Relaxed point defects in RbMgP (P4/nmm)

Each is one defect in a periodic cell, named by the atoms that it adds and removes. Nearby atoms may have rearranged, and its site needn't be the most stable one. Unless it was free, the lattice is the bulk crystal's, which may come from another functional.

One P vacancy (Mg16P15Rb16, charge -3, atomic moments summing to 0.8 μB), relaxed in r2SCAN:
47
Lattice="0 8.9949 -7.9362 8.9949 0 -7.9362 -8.9949 0 -7.9362" pbc="T T T"
Rb -1.164 7.833 -20.942
Rb 1.117 5.644 -18.736
P -1.154 3.4 -17.342
P -5.591 7.837 -17.343
P -1.124 7.873 -17.217
P 3.374 7.869 -17.211
Mg -1.119 5.596 -15.92
Mg 3.346 5.6 -15.897
Mg -3.398 7.876 -15.915
Mg 5.64 7.896 -15.895
Mg -0.997 1.162 -15.766
Mg 1.083 3.239 -15.767
Mg 1.119 7.876 -15.849
Mg -7.828 8.001 -15.762
P -3.373 5.62 -14.558
P 5.621 5.621 -14.55
P 1.112 5.643 -14.524
Rb -5.595 3.399 -13.052
Rb -1.149 7.84 -13.052
Rb 3.379 7.862 -13.073
Rb -1.181 3.43 -12.978
Rb 3.407 3.411 -13.009
Rb -5.567 7.81 -12.978
Rb 5.622 5.619 -10.864
Rb -3.346 1.113 -10.8
Rb 5.6 1.13 -10.804
Rb -3.371 5.618 -10.775
Rb 1.132 5.592 -10.797
Rb 1.124 1.122 -10.723
P -5.61 3.377 -9.356
P -1.134 7.859 -9.355
P -1.125 3.369 -9.271
P 3.373 3.367 -9.281
Mg -3.392 3.343 -7.956
Mg 5.647 3.363 -7.98
Mg -1.098 5.638 -7.959
Mg 3.368 5.643 -7.981
Mg -1.118 1.118 -7.907
Mg 3.367 1.127 -7.91
Mg 1.129 3.363 -7.911
Mg -5.75 1.081 -7.826
P -3.351 1.112 -6.578
P 5.598 1.133 -6.582
P 1.135 5.596 -6.586
P 1.125 1.123 -6.543
Rb -1.131 3.381 -5.136
Rb 1.126 1.121 -2.836

One P vacancy (Mg16P15Rb16, charge -1, atomic moments summing to 0.8 μB), relaxed in r2SCAN:
47
Lattice="0 8.9949 -7.9362 8.9949 0 -7.9362 -8.9949 0 -7.9362" pbc="T T T"
Rb -1.055 7.94 -20.99
Rb 1.125 5.67 -18.739
P -1.172 3.417 -17.373
P -5.574 7.819 -17.375
P -1.121 7.87 -17.225
P 3.388 7.854 -17.18
Mg -1.064 1.201 -15.904
Mg 1.045 3.306 -15.908
Mg -1.138 5.609 -15.916
Mg 3.355 5.603 -15.85
Mg -7.791 7.932 -15.907
Mg -3.382 7.854 -15.915
Mg 1.121 7.856 -15.845
Mg 5.638 7.887 -15.849
P -3.373 5.621 -14.533
P 1.097 5.59 -14.518
P 5.622 5.621 -14.494
Rb 3.302 3.3 -13.053
Rb -5.599 3.396 -13.016
Rb -1.202 3.448 -12.969
Rb -5.548 7.794 -12.968
Rb -1.147 7.843 -13.016
Rb 3.376 7.862 -13.035
Rb 5.622 5.618 -10.876
Rb -3.321 1.123 -10.802
Rb 5.575 1.122 -10.801
Rb 1.125 5.568 -10.802
Rb -3.372 5.618 -10.722
Rb 1.124 1.121 -10.617
P -5.636 3.355 -9.29
P 3.37 3.368 -9.289
P -1.109 7.884 -9.29
P -1.137 3.387 -9.242
Mg -5.682 1.042 -7.97
Mg 5.63 3.384 -7.978
Mg 3.387 5.629 -7.979
Mg -1.135 1.119 -7.908
Mg 3.384 1.126 -7.908
Mg -3.389 3.353 -7.913
Mg 1.128 3.384 -7.908
Mg -1.106 5.638 -7.913
P -3.398 1.095 -6.582
P 5.645 1.149 -6.579
P 1.151 5.648 -6.579
P 1.125 1.123 -6.549
Rb -1.13 3.377 -5.099
Rb 1.124 1.121 -2.879

One interstitial P atom (Mg16P17Rb16, charge +1), loosely relaxed in r2SCAN:
49
Lattice="0 8.9949 -7.9362 8.9949 0 -7.9362 -8.9949 0 -7.9362" pbc="T T T"
Rb -1.148 7.838 -21.013
Rb 1.117 5.672 -18.747
P -1.125 3.389 -17.274
P -5.641 7.822 -17.293
P -1.175 7.857 -17.276
P 3.279 8.123 -17.224
Mg -1.149 5.607 -15.955
Mg 1.113 3.37 -15.921
Mg -3.4 7.864 -15.924
Mg 1.028 7.933 -15.893
Mg 5.614 7.964 -15.931
Mg 3.376 5.514 -15.78
Mg -5.623 5.717 -15.786
P 1.105 1.126 -14.579
P -3.395 5.584 -14.57
P 1.139 5.649 -14.588
P 5.598 5.659 -14.563
Rb -1.101 7.667 -13.155
Rb -1.144 3.408 -13.091
Rb 3.374 3.223 -12.964
Rb -5.623 3.448 -12.978
Rb 3.366 7.799 -12.981
Rb -5.624 8.03 -12.957
Rb 0.692 1.121 -10.973
Rb -3.407 1.125 -10.814
Rb 1.113 5.576 -10.817
Rb 5.58 5.567 -10.817
Rb -3.412 5.668 -10.818
P 3.782 1.135 -10.283
P -5.639 3.416 -9.355
P 3.281 3.137 -9.277
P -1.174 3.39 -9.339
P -1.125 7.851 -9.337
Mg -5.642 1.12 -7.987
Mg -1.198 1.125 -7.964
Mg 7.867 1.124 -7.974
Mg 5.615 3.282 -7.997
Mg -3.397 3.376 -7.981
Mg -1.15 5.637 -8.012
Mg 1.114 7.872 -7.979
Mg 1.027 3.316 -7.95
Mg 3.333 1.126 -7.616
P -3.411 1.121 -6.669
P 1.136 5.598 -6.635
P 1.021 1.125 -6.483
P 5.635 1.124 -6.498
Rb -1.102 3.572 -5.193
Rb -2.335 1.121 -3.393
Rb 1.209 1.12 -2.875

One interstitial P atom (Mg16P17Rb16, charge +3), loosely relaxed in r2SCAN:
49
Lattice="0 8.9949 -7.9362 8.9949 0 -7.9362 -8.9949 0 -7.9362" pbc="T T T"
Rb -1.125 7.729 -21.02
Rb 1.147 5.645 -18.749
P -1.12 3.376 -17.284
P -5.623 7.839 -17.29
P -1.128 7.863 -17.281
P 3.38 8.266 -17.281
Mg -1.123 5.62 -15.99
Mg -1.073 1.119 -15.909
Mg 1.124 3.351 -15.943
Mg -3.376 7.886 -15.942
Mg -3.246 3.295 -15.834
Mg 3.376 5.409 -15.753
Mg -5.623 5.81 -15.761
Mg 5.748 7.941 -15.826
Mg 1.006 7.953 -15.842
P 1.126 1.128 -14.582
P -3.391 5.573 -14.614
P 1.148 5.674 -14.621
P 5.591 5.666 -14.594
Rb -1.111 3.5 -13.112
Rb -1.13 7.744 -13.112
Rb 3.374 3.266 -13.022
Rb -5.622 7.999 -13.007
Rb -5.616 3.469 -12.94
Rb 3.368 7.775 -12.942
Rb 0.36 1.119 -11.179
Rb 6.38 1.11 -11.173
Rb -3.439 1.125 -10.842
Rb -3.374 5.639 -10.821
Rb 1.127 5.606 -10.822
Rb 5.602 5.6 -10.815
P 3.369 1.158 -10.329
P -5.621 3.395 -9.356
P 3.368 3.027 -9.311
P -1.13 3.382 -9.339
P -1.118 7.857 -9.337
Mg -5.622 1.12 -7.988
Mg -1.176 1.125 -7.975
Mg -3.371 3.355 -7.993
Mg -1.125 5.62 -8.031
Mg 1.125 7.88 -7.99
Mg 0.993 3.306 -7.884
Mg 3.374 1.129 -7.527
P 1.153 5.578 -6.651
P -3.374 1.115 -6.647
P 1.066 1.123 -6.49
P 5.679 1.125 -6.489
Rb -1.133 3.507 -5.142
Rb 1.189 1.112 -2.906

One interstitial P atom (Mg16P17Rb16, charge -1), loosely relaxed in r2SCAN:
49
Lattice="0 8.9949 -7.9362 8.9949 0 -7.9362 -8.9949 0 -7.9362" pbc="T T T"
Rb -0.998 7.952 -21.024
Rb 1.15 5.644 -18.802
P -1.131 3.382 -17.394
P -5.555 7.802 -17.379
P -1.078 7.853 -17.344
P 3.438 7.805 -17.231
Mg -1.107 5.622 -15.974
Mg -3.308 7.823 -15.971
Mg 1.155 7.872 -15.937
Mg -1.232 1.222 -15.844
Mg 1.029 3.484 -15.843
Mg 3.373 5.595 -15.82
Mg -7.705 7.7 -15.82
Mg 5.649 7.873 -15.819
P -3.339 5.585 -14.652
P 5.655 5.59 -14.496
P 1.102 5.729 -14.542
P 0.406 1.849 -14.055
P 1.923 0.325 -14.011
Rb 3.297 3.246 -13.087
Rb 3.376 7.866 -13.068
Rb -5.631 3.294 -13.043
Rb -1.047 7.877 -13.048
Rb -1.489 3.73 -12.775
Rb -5.181 7.408 -12.762
Rb 5.598 1.093 -10.863
Rb 1.161 5.549 -10.852
Rb 5.654 5.591 -10.928
Rb -3.301 1.088 -10.849
Rb 1.148 1.102 -10.835
Rb -3.33 5.588 -10.543
P 3.393 3.328 -9.409
P -1.124 3.375 -9.295
P -5.651 3.277 -9.18
P -1.027 7.898 -9.178
Mg -1.059 1.09 -8.002
Mg 3.373 1.095 -8.001
Mg 1.16 3.307 -8.002
Mg 5.623 3.354 -8.04
Mg 3.419 5.553 -8.036
Mg -5.452 0.96 -7.884
Mg -3.335 3.308 -7.882
Mg -1.056 5.584 -7.881
P -3.199 1.038 -6.601
P 1.156 1.093 -6.622
P 5.516 1.148 -6.603
P 1.212 5.445 -6.599
Rb -1.062 3.313 -5.125
Rb 1.156 1.088 -2.812

One interstitial P atom (Mg16P17Rb16, charge -3), loosely relaxed in r2SCAN:
49
Lattice="0 8.9949 -7.9362 8.9949 0 -7.9362 -8.9949 0 -7.9362" pbc="T T T"
Rb -1.162 7.852 -20.972
Rb 1.168 5.416 -18.681
P -0.994 7.752 -17.394
P -1.242 3.314 -17.335
P 3.371 7.834 -17.292
P -5.618 7.774 -17.231
Mg -1.019 5.478 -15.9
Mg 3.373 5.629 -15.876
Mg -3.237 7.72 -15.931
Mg 1.143 7.852 -15.944
Mg 5.596 7.857 -15.939
Mg 1.734 3.207 -15.081
P 0.798 0.845 -14.681
P -3.316 5.536 -14.489
P 1.115 5.7 -14.491
P 5.626 5.71 -14.489
P 3.388 2.342 -13.354
Rb -1.076 3.2 -13.093
Rb -5.624 3.336 -13.079
Rb -1.078 7.839 -12.999
Rb -5.616 7.881 -13.02
Rb 3.37 8.123 -13
Rb 3.368 4.981 -12.255
Rb 1.296 1.224 -11.029
Rb 5.442 1.218 -11.008
Rb -3.421 5.418 -10.735
Rb 0.778 5.601 -10.721
Rb 5.98 5.63 -10.746
Rb -3.392 1.189 -10.535
P -1.025 3.307 -9.372
P -1.245 7.747 -9.435
P -5.614 3.321 -9.216
P 3.359 3.384 -9.2
Mg -0.998 1.049 -8.091
Mg 7.742 1.068 -8.099
Mg 3.366 1.113 -7.981
Mg 1.12 3.335 -7.959
Mg 5.613 3.343 -7.984
Mg -1.232 5.483 -7.95
Mg 1.001 7.734 -7.996
Mg 3.373 5.584 -7.909
Mg -5.614 0.943 -7.626
Mg -3.956 3.203 -7.164
P -3.039 0.814 -6.73
P 1.171 1.084 -6.584
P 5.569 1.098 -6.601
P 1.07 5.546 -6.55
Rb -1.19 3.195 -5.144
Rb 1.144 1.199 -2.588

One interstitial P atom (Mg16P17Rb16, charge +2, atomic moments summing to 0.5 μB), loosely relaxed in r2SCAN:
49
Lattice="0 8.9949 -7.9362 8.9949 0 -7.9362 -8.9949 0 -7.9362" pbc="T T T"
Rb -1.142 7.745 -21.032
Rb 1.145 5.659 -18.747
P -1.11 3.381 -17.277
P -5.624 7.836 -17.293
P -1.14 7.86 -17.275
P 3.371 8.19 -17.247
Mg -1.124 5.621 -15.97
Mg -1.079 1.122 -15.897
Mg -3.291 3.297 -15.872
Mg 1.126 3.361 -15.933
Mg -3.376 7.881 -15.931
Mg 1.045 7.949 -15.876
Mg 5.702 7.944 -15.869
Mg 3.376 5.451 -15.764
Mg -5.624 5.79 -15.76
P 1.131 1.128 -14.581
P -3.394 5.58 -14.594
P 1.148 5.666 -14.599
P 5.599 5.66 -14.584
Rb -1.132 3.495 -13.116
Rb -1.114 7.751 -13.116
Rb 3.374 3.248 -13.004
Rb -5.618 3.454 -12.953
Rb 3.369 7.79 -12.957
Rb -5.623 8 -13.005
Rb 0.374 1.123 -11.169
Rb 6.367 1.118 -11.165
Rb -3.435 1.126 -10.828
Rb 1.137 5.589 -10.815
Rb 5.603 5.583 -10.811
Rb -3.383 5.652 -10.816
P 3.37 1.137 -10.341
P -5.62 3.406 -9.358
P 3.377 3.07 -9.298
P -1.138 3.385 -9.339
P -1.108 7.856 -9.338
Mg -5.622 1.123 -7.985
Mg -1.17 1.125 -7.962
Mg -3.372 3.36 -7.989
Mg -1.124 5.621 -8.024
Mg 1.125 7.881 -7.985
Mg 1.043 3.302 -7.931
Mg 3.373 1.126 -7.566
P -3.38 1.121 -6.645
P 1.147 5.583 -6.643
P 1.066 1.125 -6.49
P 5.681 1.124 -6.49
Rb -1.111 3.496 -5.158
Rb 1.185 1.119 -2.892

One interstitial Mg atom (Mg17P16Rb16, charge +2), loosely relaxed in r2SCAN:
49
Lattice="0 8.9949 -7.9362 8.9949 0 -7.9362 -8.9949 0 -7.9362" pbc="T T T"
Rb -1.072 7.922 -21.012
Rb 1.103 5.708 -18.799
P -5.607 7.7 -17.374
P -1.261 3.388 -17.34
P 3.355 7.899 -17.246
P -1.109 7.885 -17.12
Mg 0.917 3.377 -16.18
Mg 3.389 5.695 -15.995
Mg 5.608 7.864 -15.864
Mg -3.398 3.368 -15.808
Mg -5.627 5.585 -15.817
Mg -1.137 5.598 -15.826
Mg -3.398 7.843 -15.845
Mg 1.146 7.86 -15.833
Mg 3.166 3.056 -14.787
P 1.241 1.221 -14.671
P 1.259 5.401 -14.528
P 5.549 5.543 -14.541
P -3.359 5.639 -14.457
Rb -1.044 3.322 -13.025
Rb -5.628 3.371 -12.987
Rb 3.375 7.834 -13.025
Rb -1.161 7.865 -13.032
Rb -5.666 7.953 -13.026
Rb 3.66 3.909 -12.153
Rb -3.275 1.095 -10.872
Rb -3.361 5.652 -10.863
Rb 1.15 1.134 -10.756
Rb 5.575 1.057 -10.77
Rb 0.984 5.62 -10.764
Rb 5.89 5.844 -10.75
P -5.644 3.342 -9.397
P -1.084 3.359 -9.321
P -1.138 7.863 -9.286
P 3.34 3.326 -9.092
Mg -5.625 0.88 -8.297
Mg -3.281 3.398 -8.087
Mg 7.827 1.128 -7.992
Mg 1.126 7.819 -7.993
Mg -1.13 1.147 -7.91
Mg -1.133 5.612 -7.922
Mg 3.363 1.097 -7.839
Mg 1.103 3.363 -7.844
P -3.606 1.262 -6.623
P 1.079 1.086 -6.499
P 5.657 1.095 -6.534
P 1.095 5.654 -6.539
Rb -1.194 3.368 -5.085
Rb 1.036 1.06 -2.969

One interstitial Mg atom (Mg17P16Rb16, charge +1, atomic moments summing to 0.4 μB), relaxed in r2SCAN:
49
Lattice="0 8.9949 -7.9362 8.9949 0 -7.9362 -8.9949 0 -7.9362" pbc="T T T"
Rb -1.073 7.898 -20.999
Rb 1.14 5.619 -18.741
P -5.627 7.717 -17.467
P -1.101 7.882 -17.251
P -1.083 3.366 -17.224
P 3.368 7.866 -17.239
Mg -3.398 7.788 -15.981
Mg -3.364 3.373 -15.869
Mg 1.169 3.385 -15.897
Mg 3.365 5.626 -15.86
Mg 1.133 7.884 -15.887
Mg 5.6 7.885 -15.877
Mg -1.09 5.619 -15.843
P 1.236 1.052 -14.643
P -3.369 5.624 -14.538
P 1.117 5.635 -14.503
P 5.61 5.624 -14.51
Mg 3.377 2.06 -13.768
Rb -1.065 3.332 -13.067
Rb -5.629 3.383 -13.056
Rb -1.191 7.903 -13.078
Rb 3.364 8.113 -13.07
Rb -5.625 7.688 -13.005
Rb 3.357 4.885 -12.234
Rb -3.269 1.14 -10.89
Rb 1.197 1.169 -10.826
Rb 5.546 1.168 -10.816
Rb -3.401 5.625 -10.802
Rb 6.025 5.638 -10.746
Rb 0.7 5.658 -10.737
P -5.63 3.362 -9.372
P -1.173 3.367 -9.298
P -1.161 7.888 -9.296
P 3.37 3.351 -9.249
Mg -5.628 0.971 -8.377
Mg -1.115 1.125 -8.005
Mg 7.851 1.126 -7.99
Mg -3.43 3.382 -7.97
Mg 3.366 5.57 -7.993
Mg 1.135 7.792 -8.033
Mg 3.368 1.133 -7.945
Mg 1.105 3.373 -7.941
Mg -1.173 5.618 -7.904
P -3.489 1.05 -6.717
P 1.08 1.136 -6.584
P 5.653 1.136 -6.57
P 1.105 5.623 -6.601
Rb -1.201 3.328 -5.136
Rb 1.002 1.14 -2.956

P in place of one Rb atom (Mg16P17Rb15, charge +2), loosely relaxed in r2SCAN:
48
Lattice="0 8.9949 -7.9362 8.9949 0 -7.9362 -8.9949 0 -7.9362" pbc="T T T"
Rb -0.936 8.122 -20.788
Rb 1.131 5.585 -18.78
P -1.188 3.332 -17.332
P -5.642 7.813 -17.323
P -1.206 7.794 -17.273
P 3.466 7.784 -17.289
Mg 1.13 7.792 -16.162
Mg 1.127 3.367 -15.972
Mg -1.147 5.572 -15.939
Mg 3.399 5.573 -15.931
Mg -3.43 7.796 -15.918
Mg 5.679 7.798 -15.91
Mg -3.269 3.307 -15.796
Mg -5.671 5.732 -15.795
P 1.125 1.15 -14.679
P -3.427 5.54 -14.57
P 1.125 5.62 -14.621
P 5.673 5.547 -14.536
Rb -1.129 7.794 -13.147
Rb 3.377 7.791 -13.136
Rb -0.944 3.229 -12.983
Rb 3.181 3.224 -12.964
Rb -5.509 3.353 -12.974
Rb -5.793 8.104 -12.873
Rb 5.614 1.046 -10.869
Rb -3.36 1.052 -10.864
Rb -3.313 5.587 -10.862
Rb 5.573 5.591 -10.857
Rb 1.117 5.653 -10.896
P -5.552 3.332 -9.388
P -1.102 7.813 -9.383
P 1.128 1.97 -9.347
P -0.806 3.28 -9.315
P 3.045 3.284 -9.313
Mg -1.281 0.985 -8.036
Mg 3.53 0.976 -8.04
Mg -5.629 1.085 -8.022
Mg 7.881 1.083 -8.026
Mg 1.125 7.921 -8.006
Mg -3.481 3.311 -7.839
Mg -1.081 5.736 -7.841
Mg 1.12 3.719 -7.561
P 1.127 1.218 -7.059
P -3.391 1.074 -6.6
P 5.637 1.074 -6.604
P 1.121 5.811 -6.397
Rb -1.234 3.351 -5.036
Rb 1.128 1.104 -2.903

P in place of one Rb atom (Mg16P17Rb15, charge -2), loosely relaxed in r2SCAN:
48
Lattice="0 8.9949 -7.9362 8.9949 0 -7.9362 -8.9949 0 -7.9362" pbc="T T T"
Rb -0.826 8.244 -20.66
Rb 1.131 5.597 -18.748
P -1.087 3.337 -17.259
P -5.573 7.821 -17.313
P -1.151 7.678 -17.198
P 3.429 7.811 -17.248
Mg 1.151 7.864 -15.978
Mg 1.168 3.346 -15.918
Mg -5.562 5.596 -15.874
Mg -3.347 7.813 -15.872
Mg 5.655 7.841 -15.851
Mg -3.308 3.358 -15.836
Mg -1.111 5.556 -15.837
Mg 3.404 5.585 -15.85
P 1.167 1.077 -14.681
P 1.169 5.584 -14.51
P 5.652 5.592 -14.471
P -3.358 5.607 -14.43
Rb -5.628 3.316 -13.103
Rb -1.083 3.327 -13.121
Rb -1.072 7.88 -13.1
Rb 3.397 7.849 -13.04
Rb -5.705 7.951 -12.968
Rb 2.988 3.064 -12.711
Rb 5.67 5.57 -10.87
Rb 5.643 1.12 -10.811
Rb -3.241 1.185 -10.787
Rb 1.063 5.495 -10.79
Rb -3.407 5.654 -10.826
P 0.07 2.182 -10.289
P -5.62 3.361 -9.355
P -1.114 7.869 -9.359
P 3.566 3.4 -9.26
P -1.34 3.589 -9.231
Mg -0.958 1.056 -8.195
Mg 1.19 3.223 -8.188
Mg -5.582 1.079 -8.006
Mg 3.368 1.098 -8.05
Mg 7.895 1.08 -7.983
Mg 1.168 7.829 -8.009
Mg -3.458 3.326 -7.86
Mg -1.081 5.708 -7.863
P -3.358 1.07 -6.606
P 1.152 1.096 -6.591
P 5.658 1.078 -6.575
P 1.177 5.6 -6.611
Rb -1.076 3.32 -5.203
Rb 1.157 1.094 -2.862

P in place of one Rb atom (Mg16P17Rb15, charge -4), relaxed in r2SCAN:
48
Lattice="0 8.9949 -7.9362 8.9949 0 -7.9362 -8.9949 0 -7.9362" pbc="T T T"
Rb -0.817 8.175 -20.632
Rb 1.134 5.592 -18.729
P -1.124 3.371 -17.267
P -5.621 7.867 -17.267
P -1.332 7.661 -17.16
P 3.588 7.656 -17.17
Mg 1.125 8.141 -16.478
Mg 1.126 3.375 -15.882
Mg -1.139 5.565 -15.751
Mg 3.396 5.565 -15.751
Mg -5.604 5.675 -15.751
Mg -3.317 3.384 -15.747
Mg 5.677 7.85 -15.748
Mg -3.426 7.857 -15.75
P 1.124 1.121 -14.723
P 1.128 5.529 -14.457
P -3.372 5.621 -14.32
P 5.621 5.619 -14.302
Rb -1.026 7.971 -13.251
Rb -5.717 3.27 -13.249
Rb 3.278 7.967 -13.231
Rb -0.8 3.047 -12.697
Rb 3.068 3.066 -12.697
Rb -5.945 8.193 -12.698
Rb -3.372 5.619 -10.856
Rb -3.399 1.129 -10.789
Rb 5.649 1.114 -10.791
Rb 1.119 5.645 -10.793
Rb 5.623 5.621 -10.811
P 1.128 1.122 -10.44
P -5.62 3.371 -9.333
P -1.125 7.866 -9.333
P -1.338 3.586 -9.233
P 3.583 3.578 -9.221
Mg -0.825 1.123 -8.569
Mg 3.078 1.123 -8.561
Mg 1.126 3.102 -8.536
Mg -5.618 1.122 -7.944
Mg 7.867 1.12 -7.944
Mg 1.123 7.862 -7.945
Mg -3.427 3.389 -7.812
Mg -1.147 5.674 -7.813
P 1.124 1.123 -6.705
P -3.473 1.125 -6.511
P 5.721 1.12 -6.512
P 1.123 5.708 -6.519
Rb -1.031 3.272 -5.295
Rb 1.126 1.12 -2.782

P in place of one Rb atom (Mg16P17Rb15, charge +1, atomic moments summing to 0.4 μB), loosely relaxed in r2SCAN:
48
Lattice="0 8.9949 -7.9362 8.9949 0 -7.9362 -8.9949 0 -7.9362" pbc="T T T"
Rb -0.956 8.049 -20.843
Rb 1.13 5.622 -18.767
P -1.176 3.341 -17.315
P -5.617 7.811 -17.308
P -1.152 7.806 -17.251
P 3.409 7.805 -17.253
Mg 1.126 3.347 -15.964
Mg 1.127 7.829 -15.988
Mg -1.126 5.584 -15.913
Mg 3.378 5.586 -15.907
Mg -3.387 7.817 -15.922
Mg 5.637 7.818 -15.912
Mg -3.219 3.313 -15.761
Mg -5.695 5.67 -15.84
P 1.127 1.103 -14.688
P -3.439 5.544 -14.57
P 1.124 5.571 -14.576
P 5.685 5.546 -14.55
Rb -1.156 7.815 -13.1
Rb 3.402 7.812 -13.084
Rb -0.926 3.203 -12.989
Rb 3.175 3.205 -12.981
Rb -5.545 3.319 -12.95
Rb -5.78 8.04 -12.924
Rb -3.356 5.597 -10.857
Rb 1.119 5.808 -10.943
Rb -3.305 1.072 -10.814
Rb 5.556 1.07 -10.817
Rb 5.608 5.592 -10.85
P 1.127 2.539 -10.179
P -5.567 3.343 -9.376
P -0.803 3.332 -9.366
P 3.049 3.333 -9.353
P -1.128 7.811 -9.371
Mg -1.031 1.015 -7.986
Mg 3.285 1.011 -7.977
Mg -5.624 1.075 -8.03
Mg 7.875 1.072 -8.027
Mg 1.124 7.871 -8.007
Mg -1.055 5.67 -7.894
Mg -3.527 3.319 -7.818
Mg 1.122 3.373 -7.579
P -3.349 1.091 -6.644
P 5.602 1.09 -6.632
P 1.125 1.062 -6.493
P 1.124 5.656 -6.482
Rb -1.2 3.314 -5.01
Rb 1.123 1.098 -2.896

P in place of one Rb atom (Mg16P17Rb15, charge -1, atomic moments summing to 0.5 μB), loosely relaxed in r2SCAN:
48
Lattice="0 8.9949 -7.9362 8.9949 0 -7.9362 -8.9949 0 -7.9362" pbc="T T T"
Rb -0.861 8.16 -20.758
Rb 1.145 5.621 -18.752
P -1.105 3.351 -17.285
P -5.577 7.824 -17.313
P -1.142 7.756 -17.218
P 3.422 7.819 -17.248
Mg 1.154 7.881 -15.972
Mg -3.323 3.355 -15.854
Mg 1.161 3.35 -15.934
Mg -5.574 5.604 -15.883
Mg -1.109 5.569 -15.856
Mg 3.4 5.593 -15.865
Mg -3.355 7.82 -15.883
Mg 5.648 7.843 -15.865
P 1.161 1.084 -14.689
P -3.358 5.604 -14.472
P 1.16 5.585 -14.529
P 5.662 5.581 -14.485
Rb -5.595 3.329 -13.066
Rb -1.067 3.314 -13.103
Rb -1.081 7.845 -13.07
Rb 3.393 7.846 -13.056
Rb -5.716 7.963 -12.978
Rb 3.074 3.103 -12.815
Rb 5.66 5.582 -10.868
Rb -3.418 5.668 -10.852
Rb -3.282 1.127 -10.813
Rb 5.621 1.104 -10.816
Rb 1.118 5.53 -10.814
P 0.155 2.112 -10.19
P -5.587 3.363 -9.361
P -1.117 7.838 -9.361
P 3.484 3.39 -9.28
P -1.272 3.524 -9.308
Mg -0.995 1.05 -8.031
Mg -5.589 1.086 -8.02
Mg 3.358 1.093 -8.035
Mg 7.891 1.087 -7.998
Mg 1.201 3.25 -8.018
Mg 1.161 7.837 -8.023
Mg -3.452 3.335 -7.85
Mg -1.091 5.703 -7.854
P -3.348 1.086 -6.61
P 5.655 1.086 -6.592
P 1.157 5.596 -6.609
P 1.153 1.095 -6.525
Rb -1.09 3.335 -5.114
Rb 1.149 1.099 -2.864

P in place of one Rb atom (Mg16P17Rb15, charge -3, atomic moments summing to 0.5 μB), relaxed in r2SCAN:
48
Lattice="0 8.9949 -7.9362 8.9949 0 -7.9362 -8.9949 0 -7.9362" pbc="T T T"
Rb -0.854 8.13 -20.739
Rb 1.131 5.647 -18.743
P -1.156 3.375 -17.293
P -5.59 7.864 -17.292
P 3.454 7.688 -17.153
P -1.201 7.692 -17.146
Mg 1.127 3.368 -15.957
Mg 1.127 7.755 -15.921
Mg -3.376 3.333 -15.769
Mg -1.176 5.537 -15.78
Mg 3.427 5.537 -15.778
Mg -5.569 5.702 -15.781
Mg -3.369 7.908 -15.769
Mg 5.616 7.907 -15.766
P 1.125 1.123 -14.785
P 1.125 5.55 -14.468
P -3.372 5.62 -14.362
P 5.623 5.62 -14.358
Rb -5.618 3.252 -13.153
Rb -1.127 7.991 -13.155
Rb 3.378 7.986 -13.146
Rb -0.85 3.107 -12.808
Rb 3.101 3.11 -12.803
Rb -5.892 8.13 -12.812
Rb -3.372 5.62 -10.815
Rb 1.123 5.591 -10.809
Rb 5.623 5.621 -10.806
Rb -3.278 1.125 -10.742
P 1.13 1.121 -10.718
Rb 5.525 1.118 -10.742
P -5.584 3.374 -9.356
P -1.158 7.864 -9.354
P -1.204 3.55 -9.219
P 3.451 3.548 -9.212
Mg -0.492 1.122 -8.728
Mg 2.747 1.123 -8.722
Mg -5.613 1.124 -7.975
Mg 7.862 1.121 -7.974
Mg 1.123 3.486 -7.985
Mg 1.124 7.872 -8.019
Mg -3.365 3.331 -7.83
Mg -1.177 5.7 -7.841
P 1.124 1.123 -6.656
P -3.534 1.124 -6.471
P 5.781 1.121 -6.472
P 1.125 5.69 -6.531
Rb -1.13 3.254 -5.209
Rb 1.126 1.122 -2.832

P in place of one Mg atom (Mg15P17Rb16, charge +1), relaxed in r2SCAN:
48
Lattice="0 8.9949 -7.9362 8.9949 0 -7.9362 -8.9949 0 -7.9362" pbc="T T T"
Rb -1.113 7.873 -20.956
Rb 1.131 5.628 -18.734
P -1.119 3.378 -17.251
P -1.131 7.867 -17.251
P -5.626 7.887 -17.197
P 3.375 7.87 -17.24
Mg 1.106 3.418 -15.881
Mg -1.125 5.623 -15.869
Mg -3.36 7.833 -15.884
Mg 1.12 7.873 -15.871
Mg 5.624 7.873 -15.873
Mg 3.374 5.663 -15.831
P 1.239 1.121 -14.593
P -3.372 5.62 -14.495
P 1.12 5.626 -14.49
P 5.624 5.627 -14.497
Rb -5.625 3.355 -13.004
Rb -1.115 3.367 -13.016
Rb 3.368 3.382 -13.027
Rb -5.619 7.865 -13.029
Rb -1.137 7.879 -13.017
Rb 3.374 7.89 -13.008
Rb -3.399 1.12 -10.767
Rb 1.148 1.125 -10.804
Rb 5.598 1.124 -10.805
Rb -3.374 5.622 -10.798
Rb 1.124 5.621 -10.797
Rb 5.615 5.618 -10.802
P -5.62 3.352 -9.251
P -1.13 3.376 -9.312
P 3.369 3.37 -9.301
P -1.121 7.869 -9.31
P -5.625 1.132 -7.96
Mg -1.108 1.127 -7.994
Mg 7.852 1.123 -7.995
Mg 3.372 1.123 -7.934
Mg -3.355 3.417 -7.945
Mg 1.119 3.371 -7.936
Mg 5.625 3.371 -7.936
Mg -1.124 5.622 -7.933
Mg 3.369 5.582 -7.901
Mg 1.108 7.827 -7.949
P -3.491 1.133 -6.653
P 1.1 1.127 -6.569
P 5.644 1.122 -6.568
P 1.121 5.618 -6.56
Rb -1.138 3.371 -5.084
Rb 1.149 1.127 -2.835
